Relaxed structures: I4/mmm Ba2ZrS4(110) on I-42d CuGaSe2(101)

2 cells of Ba2ZrS4(110) on 3 of CuGaSe2(101), with [1-10] along [11-1]; the film is strained by −2.7% and −3.5% in the plane and +2.7% along its normal. The learned potential PET-MAD placed the film on the substrate, for up to three pairs of terminations. DFT then relaxed up to 6 Å on each side of the interface, with the rest of the substrate held and the rest of the film rigid, and the same atoms of each slab alone.

The interface (28 Ba, 30 Cu, 30 Ga, 56 S, 60 Se and 14 Zr atoms), relaxed in r2SCAN+rVV10:
218
Lattice="-2.7971 6.1885 0 -13.9858 -6.1885 0 0 0 64" pbc="T T F"
Se -15.368 -0.883 7.149
Se -9.774 -0.883 7.149
Se -4.179 -0.883 7.149
Se -12.672 -3.274 8.16
Se -9.874 2.914 8.16
Se -4.28 2.914 8.16
Ga -14.379 0.838 8.338
Ga -8.784 0.838 8.338
Ga -3.19 0.838 8.338
Ga -11.201 -1.532 8.934
Ga -5.606 -1.532 8.934
Ga -2.809 4.657 8.934
Se -12.502 0.423 9.713
Se -6.907 0.423 9.713
Se -1.313 0.423 9.713
Cu -13.873 -3.852 10.154
Cu -11.076 2.336 10.154
Cu -5.482 2.336 10.154
Se -15.382 -2.083 10.851
Se -9.787 -2.083 10.851
Se -6.99 4.105 10.851
Cu -14.018 -0.21 11.467
Cu -8.424 -0.21 11.467
Cu -2.829 -0.21 11.467
Se -12.592 -4.522 12.085
Se -9.795 1.666 12.085
Se -4.201 1.666 12.085
Ga -11.189 -2.662 12.726
Ga -8.392 3.527 12.726
Ga -2.797 3.527 12.726
Se -12.609 -0.798 13.35
Se -7.015 -0.798 13.35
Se -4.217 5.39 13.35
Ga -13.986 -5.124 13.973
Ga -11.189 1.065 13.973
Ga -5.594 1.065 13.973
Se -9.79 -3.251 14.617
Se -6.993 2.938 14.617
Se -1.399 2.938 14.617
Cu -13.986 -1.397 15.221
Cu -8.392 -1.397 15.221
Cu -5.594 4.791 15.221
Se -15.363 0.466 15.845
Se -9.768 0.466 15.845
Se -4.174 0.466 15.845
Cu -11.189 -3.859 16.468
Cu -8.392 2.329 16.468
Cu -2.797 2.329 16.468
Se -12.587 -2.006 17.073
Se -6.993 -2.006 17.073
Se -4.196 4.183 17.073
Ga -11.189 -0.133 17.716
Ga -5.594 -0.133 17.716
Ga -2.797 6.055 17.716
Se -12.609 1.73 18.34
Se -7.014 1.73 18.34
Se -1.42 1.73 18.34
Ga -13.986 -2.595 18.964
Ga -8.392 -2.595 18.964
Ga -5.594 3.593 18.964
Se -15.384 -0.722 19.607
Se -9.79 -0.722 19.607
Se -4.196 -0.722 19.607
Cu -13.986 1.131 20.211
Cu -8.392 1.131 20.211
Cu -2.797 1.131 20.211
Se -12.566 -3.194 20.835
Se -9.768 2.994 20.835
Se -4.174 2.994 20.835
Cu -11.189 -1.331 21.459
Cu -5.594 -1.331 21.459
Cu -2.797 4.858 21.459
Se -12.587 0.523 22.063
Se -6.993 0.523 22.063
Se -1.399 0.523 22.063
Ga -13.986 -3.793 22.706
Ga -11.189 2.396 22.706
Ga -5.594 2.396 22.706
Se -15.406 -1.93 23.33
Se -9.812 -1.93 23.33
Se -7.014 4.259 23.33
Ga -13.986 -0.066 23.954
Ga -8.392 -0.066 23.954
Ga -2.797 -0.066 23.954
Se -12.587 -4.382 24.597
Se -9.79 1.806 24.597
Se -4.196 1.806 24.597
Cu -11.189 -2.529 25.201
Cu -8.392 3.66 25.201
Cu -2.797 3.66 25.201
Se -12.566 -0.665 25.825
Se -6.971 -0.665 25.825
Se -4.174 5.523 25.825
Cu -13.998 -4.98 26.427
Cu -11.206 1.207 26.444
Cu -5.494 1.127 26.528
Se -9.832 -3.148 27.043
Se -6.941 3 26.971
Se -1.393 3.049 27.069
Ga -8.44 -1.279 27.635
Ga -13.986 -1.265 27.706
Ga -5.581 4.845 27.679
Se -15.428 0.584 28.281
Se -9.772 0.641 28.273
Se -4.084 0.586 28.42
Ga -8.321 2.503 28.874
Ga -11.168 -3.78 28.983
Ga -2.604 2.448 29.09
Se -6.942 -1.801 29.432
Se -12.56 -1.832 29.599
Se -4.203 4.237 29.582
Cu -11.525 0.286 29.741
Cu -5.949 0.377 29.825
Cu -2.772 6.125 30.139
Se -7.296 1.952 30.929
Se -10.03 -4.399 30.956
Cu -8.605 -2.592 30.978
Se -1.194 1.835 30.953
Cu -5.084 2.618 31.112
Cu -13.95 -2.264 31.474
S -15.896 -0.962 31.974
S -8.286 -0.997 32.444
Ba -2.252 -0.707 33.037
S -4.027 2.322 33.053
Zr -1.749 3.304 33.473
S -13.266 -2.264 33.715
Zr -7.295 -2.745 33.8
Ba -12.122 -5.152 33.998
S -4.926 -1.886 33.964
Ba -6.529 1.036 34.069
Ba -10.702 -0.827 34.228
S -12.134 2.051 34.229
S -1.242 1.445 35.24
S -9.192 1.649 35.46
S -2.457 4.606 35.49
S -7.883 -1.505 35.758
S -12.005 -4.985 37.195
Zr -0.346 0.117 37.203
Ba -13.717 -2.098 37.326
Zr -8.61 0.21 37.342
Ba -5.223 -2.066 37.364
S -10.966 -0.868 37.441
S -6.244 1.186 37.363
Ba -9.192 -3.845 37.467
Ba -3.563 2.375 37.577
S -2.54 -0.899 37.69
S -7.866 -1.351 39.125
S -9.265 1.745 39.121
S -0.873 1.745 39.121
S -2.271 4.837 39.125
Ba -12.198 -5.12 40.924
S -9.477 -3.928 40.925
Zr -7.163 -2.9 40.925
S -13.244 -1.863 40.929
S -4.852 -1.863 40.929
Ba -10.523 -0.679 40.925
Ba -2.131 -0.679 40.925
Ba -6.603 1.069 40.924
S -3.883 2.26 40.925
Zr -1.569 3.288 40.925
S -7.866 -1.349 42.723
S -9.264 1.743 42.727
S -0.873 1.743 42.727
S -2.272 4.839 42.723
S -11.845 -4.957 44.53
Ba -9.124 -3.773 44.526
Ba -13.596 -2.025 44.526
Ba -5.205 -2.025 44.526
S -10.876 -0.834 44.527
S -2.484 -0.834 44.527
Zr -8.561 0.194 44.527
Zr -0.17 0.194 44.527
S -6.251 1.231 44.53
Ba -3.53 2.415 44.526
S -7.866 -1.351 46.328
S -9.265 1.745 46.324
S -0.873 1.745 46.324
S -2.271 4.837 46.328
Ba -12.198 -5.12 48.127
S -9.477 -3.928 48.129
Zr -7.163 -2.9 48.128
S -13.244 -1.863 48.132
S -4.852 -1.863 48.132
Ba -10.523 -0.679 48.128
Ba -2.131 -0.679 48.128
Ba -6.603 1.069 48.127
S -3.883 2.26 48.129
Zr -1.569 3.288 48.128
S -7.866 -1.349 49.926
S -9.264 1.743 49.93
S -0.873 1.743 49.93
S -2.272 4.839 49.926
Ba -9.082 -3.796 51.649
Ba -13.608 -2.062 51.647
Ba -5.217 -2.062 51.647
Ba -3.488 2.392 51.649
S -11.812 -4.982 51.717
S -10.875 -0.879 51.723
S -2.483 -0.879 51.723
S -6.218 1.207 51.717
Zr -8.582 0.241 51.778
Zr -0.191 0.241 51.778
S -7.812 -1.462 53.413
S -2.217 4.726 53.413
S -9.249 1.724 53.592
S -0.858 1.724 53.592
Ba -12.086 -5.098 55.045
Ba -6.492 1.091 55.045
Ba -10.598 -0.744 55.059
Ba -2.206 -0.744 55.059
Zr -7.278 -2.634 55.461
S -13.248 -2.152 55.47
S -12.047 2.07 55.471
S -3.656 2.07 55.471
Zr -1.683 3.555 55.461
S -7.654 4.036 55.47
S -8.072 -0.87 56.854
S -2.478 5.319 56.854

The strained slab of I4/mmm Ba2ZrS4(110) alone (28 Ba, 56 S and 14 Zr atoms), relaxed in r2SCAN+rVV10:
98
Lattice="-2.7971 6.1885 0 -13.9858 -6.1885 0 0 0 38.4" pbc="T T F"
S -8.078 -0.863 6.878
S -2.479 5.328 6.874
S -12.078 2.023 8.122
S -3.68 2.014 8.081
Zr -7.339 -2.651 8.257
Zr -1.749 3.536 8.254
S -4.903 -2.151 8.41
S -13.299 -2.145 8.424
Ba -10.642 -0.749 8.623
Ba -2.252 -0.746 8.608
Ba -12.11 -5.118 8.694
Ba -6.507 1.07 8.691
S -9.34 1.684 10.136
S -0.96 1.681 10.136
S -7.952 -1.514 10.303
S -2.378 4.666 10.301
S -11.858 -5.036 11.936
Zr -8.647 0.211 11.946
Zr -0.261 0.209 11.946
S -6.26 1.158 11.939
Ba -13.666 -2.08 11.979
Ba -5.271 -2.081 11.987
S -10.925 -0.905 12.077
S -2.538 -0.9 12.093
Ba -9.142 -3.819 12.153
Ba -3.549 2.37 12.17
S -7.866 -1.352 13.801
S -9.265 1.744 13.798
S -0.874 1.744 13.798
S -2.272 4.837 13.801
Ba -12.198 -5.12 15.6
S -9.477 -3.929 15.602
Zr -7.163 -2.901 15.601
S -13.244 -1.864 15.605
S -4.853 -1.864 15.605
Ba -10.523 -0.68 15.601
Ba -2.132 -0.68 15.601
Ba -6.604 1.068 15.6
S -3.883 2.259 15.602
Zr -1.569 3.288 15.601
S -7.867 -1.35 17.399
S -9.265 1.742 17.403
S -0.873 1.742 17.403
S -2.272 4.839 17.399
S -11.846 -4.958 19.207
Ba -9.125 -3.774 19.202
Ba -13.597 -2.026 19.202
Ba -5.205 -2.026 19.202
S -10.876 -0.835 19.203
S -2.485 -0.835 19.203
Zr -8.562 0.193 19.203
Zr -0.17 0.193 19.203
S -6.251 1.231 19.207
Ba -3.53 2.415 19.202
S -7.866 -1.352 21.005
S -9.265 1.744 21.001
S -0.874 1.744 21.001
S -2.272 4.837 21.005
Ba -12.198 -5.12 22.803
S -9.477 -3.929 22.805
Zr -7.163 -2.901 22.805
S -13.244 -1.864 22.808
S -4.853 -1.864 22.808
Ba -10.523 -0.68 22.804
Ba -2.132 -0.68 22.804
Ba -6.604 1.068 22.803
S -3.883 2.259 22.805
Zr -1.569 3.288 22.805
S -7.867 -1.35 24.602
S -9.265 1.742 24.606
S -0.873 1.742 24.606
S -2.272 4.839 24.602
Ba -9.082 -3.797 26.326
Ba -13.609 -2.063 26.323
Ba -5.217 -2.063 26.323
Ba -3.488 2.391 26.326
S -11.812 -4.982 26.393
S -10.875 -0.88 26.399
S -2.484 -0.879 26.399
S -6.218 1.206 26.393
Zr -8.582 0.241 26.454
Zr -0.191 0.241 26.454
S -7.812 -1.463 28.089
S -2.218 4.726 28.089
S -9.25 1.724 28.268
S -0.858 1.724 28.268
Ba -12.086 -5.098 29.721
Ba -10.598 -0.745 29.736
Ba -2.207 -0.745 29.736
Ba -6.492 1.09 29.721
Zr -7.278 -2.634 30.137
S -13.248 -2.153 30.146
S -12.048 2.069 30.148
S -3.656 2.07 30.148
Zr -1.684 3.554 30.137
S -7.654 4.036 30.146
S -8.073 -0.871 31.531
S -2.478 5.318 31.531

The interface (28 Ba, 30 Cu, 30 Ga, 56 S, 60 Se and 14 Zr atoms), relaxed in r2SCAN+rVV10:
218
Lattice="-2.7971 6.1885 0 -13.9858 -6.1885 0 0 0 64" pbc="T T F"
Se -12.968 1.667 7.17
Se -7.374 1.667 7.17
Se -1.78 1.667 7.17
Cu -14.066 -5.806 7.86
Cu -11.269 0.382 7.86
Cu -5.675 0.382 7.86
Cu -14.308 -3.24 8.455
Cu -8.714 -3.24 8.455
Cu -5.917 2.949 8.455
Se -15.28 -0.962 8.753
Se -9.686 -0.962 8.753
Se -4.092 -0.962 8.753
Ga -13.901 1.01 9.261
Ga -8.307 1.01 9.261
Ga -2.712 1.01 9.261
Se -12.566 -3.348 10.006
Se -9.768 2.841 10.006
Se -4.174 2.84 10.006
Ga -11.184 -1.436 10.603
Ga -5.59 -1.436 10.603
Ga -2.793 4.752 10.603
Se -12.591 0.419 11.241
Se -6.996 0.419 11.241
Se -1.402 0.419 11.241
Cu -13.991 -3.923 11.845
Cu -11.194 2.265 11.845
Cu -5.6 2.265 11.845
Se -15.363 -2.063 12.468
Se -9.768 -2.063 12.468
Se -6.971 4.126 12.468
Cu -13.986 -0.2 13.092
Cu -8.392 -0.199 13.092
Cu -2.797 -0.199 13.092
Se -12.587 -4.535 13.697
Se -9.79 1.654 13.697
Se -4.196 1.654 13.697
Ga -11.189 -2.662 14.34
Ga -8.392 3.527 14.34
Ga -2.797 3.527 14.34
Se -12.609 -0.798 14.963
Se -7.015 -0.798 14.963
Se -4.217 5.39 14.963
Ga -13.986 -5.124 15.587
Ga -11.189 1.065 15.587
Ga -5.594 1.065 15.587
Se -9.79 -3.251 16.23
Se -6.993 2.938 16.23
Se -1.399 2.938 16.23
Cu -13.986 -1.397 16.835
Cu -8.392 -1.397 16.835
Cu -5.594 4.791 16.835
Se -15.363 0.466 17.459
Se -9.768 0.466 17.459
Se -4.174 0.466 17.459
Cu -11.189 -3.859 18.082
Cu -8.392 2.329 18.082
Cu -2.797 2.329 18.082
Se -12.587 -2.006 18.687
Se -6.993 -2.006 18.687
Se -4.196 4.183 18.687
Ga -11.189 -0.133 19.33
Ga -5.594 -0.133 19.33
Ga -2.797 6.055 19.33
Se -12.609 1.73 19.954
Se -7.014 1.73 19.954
Se -1.42 1.73 19.954
Ga -13.986 -2.595 20.577
Ga -8.392 -2.595 20.577
Ga -5.594 3.593 20.577
Se -15.384 -0.722 21.221
Se -9.79 -0.722 21.221
Se -4.196 -0.722 21.221
Cu -13.986 1.131 21.825
Cu -8.392 1.131 21.825
Cu -2.797 1.131 21.825
Se -12.566 -3.194 22.449
Se -9.768 2.994 22.449
Se -4.174 2.994 22.449
Cu -11.189 -1.331 23.073
Cu -5.594 -1.331 23.073
Cu -2.797 4.858 23.073
Se -12.587 0.523 23.677
Se -6.993 0.523 23.677
Se -1.399 0.523 23.677
Ga -13.986 -3.793 24.32
Ga -11.189 2.396 24.32
Ga -5.594 2.396 24.32
Se -15.406 -1.93 24.944
Se -9.812 -1.93 24.944
Se -7.014 4.259 24.944
Ga -13.986 -0.066 25.568
Ga -8.392 -0.066 25.568
Ga -2.797 -0.066 25.568
Se -12.509 -4.319 26.153
Se -9.825 1.786 26.247
Se -4.231 1.751 26.233
Cu -2.854 3.615 26.752
Cu -8.442 3.664 26.785
Cu -11.075 -2.51 26.938
Se -12.549 -0.64 27.434
Se -4.204 5.476 27.37
Se -6.972 -0.661 27.491
Cu -14.069 -4.992 27.773
Cu -11.13 1.159 28.206
Cu -5.448 1.11 28.252
Se -15.336 -3.111 28.524
Se -6.938 3 28.517
Se -9.766 -3.171 28.866
Ga -14.142 -1.124 29.186
Ga -5.605 4.888 29.268
Ga -8.35 -1.217 29.425
Se -12.922 -5.607 29.72
Se -4.033 0.57 30.138
Se -9.799 0.572 30.151
Ga -11.658 -3.635 30.366
Ga -8.312 2.45 30.398
Ga -2.588 2.494 30.479
Se -12.662 -1.508 31.045
Se -4.244 4.091 31.033
Se -6.609 -1.71 31.142
S -6.949 1.84 32.133
S -11.819 -4.478 32.484
S -1.542 2.563 32.613
Ba -2.863 5.848 33.214
Zr -13.214 -2.68 33.568
Zr -7.854 3.577 33.665
Ba -8.54 -0.359 33.757
Ba -4.378 1.598 33.916
S -10.1 2.562 34.114
S -5.707 4.869 34.092
S -11.215 -1.525 34.356
Ba -12.632 1.268 34.482
S -14.559 -1.239 35.286
S -5.919 -0.862 35.3
S -13.2 -4.284 35.498
S -7.21 2.178 35.572
Zr -15.098 0.362 37.239
Zr -6.567 0.472 37.255
S -4.212 1.512 37.296
Ba -6.037 4.498 37.338
S -8.871 -0.552 37.358
Ba -9.902 2.701 37.389
Ba -11.589 -1.799 37.476
S -12.718 1.451 37.471
Ba -1.536 2.671 37.608
S -3.301 5.548 37.673
S -12.83 -4.174 39.099
S -14.228 -1.082 39.095
S -5.837 -1.082 39.095
S -7.236 2.015 39.099
Zr -13.533 -2.625 40.899
S -11.219 -1.597 40.9
Ba -8.498 -0.405 40.898
Ba -12.97 1.342 40.899
Ba -4.579 1.342 40.899
S -10.249 2.526 40.903
S -1.858 2.526 40.903
Zr -7.939 3.564 40.899
S -5.624 4.592 40.9
Ba -2.904 5.783 40.898
S -12.83 -4.176 42.697
S -14.229 -1.079 42.701
S -5.837 -1.079 42.701
S -7.235 2.013 42.697
Ba -11.572 -1.752 44.5
S -8.851 -0.568 44.504
Zr -14.931 0.47 44.501
Zr -6.54 0.47 44.501
S -12.617 1.498 44.501
S -4.226 1.498 44.501
Ba -9.897 2.689 44.5
Ba -1.505 2.689 44.5
Ba -5.977 4.437 44.5
S -3.256 5.621 44.504
S -12.83 -4.174 46.302
S -14.228 -1.082 46.298
S -5.837 -1.082 46.298
S -7.236 2.015 46.302
Zr -13.533 -2.625 48.102
S -11.219 -1.597 48.102
Ba -8.498 -0.405 48.101
Ba -12.97 1.342 48.102
Ba -4.579 1.342 48.102
S -10.249 2.526 48.106
S -1.858 2.526 48.106
Zr -7.939 3.564 48.102
S -5.624 4.592 48.102
Ba -2.904 5.783 48.101
S -12.83 -4.176 49.9
S -14.229 -1.079 49.904
S -5.837 -1.079 49.904
S -7.235 2.013 49.9
Ba -11.614 -1.729 51.623
Ba -9.885 2.726 51.621
Ba -1.493 2.726 51.621
Ba -6.02 4.46 51.623
S -8.884 -0.543 51.691
S -12.618 1.542 51.697
S -4.227 1.542 51.697
S -3.29 5.645 51.691
Zr -14.911 0.422 51.752
Zr -6.519 0.422 51.752
S -12.884 -4.063 53.387
S -7.29 2.125 53.387
S -14.244 -1.061 53.566
S -5.852 -1.061 53.566
Ba -8.61 -0.428 55.019
Ba -12.895 1.408 55.033
Ba -4.504 1.408 55.033
Ba -3.015 5.761 55.019
Zr -13.418 -2.892 55.435
S -11.446 -1.407 55.445
S -10.245 2.815 55.444
S -1.853 2.815 55.444
Zr -7.824 3.297 55.435
S -5.851 4.782 55.445
S -12.623 -4.655 56.828
S -7.029 1.533 56.828
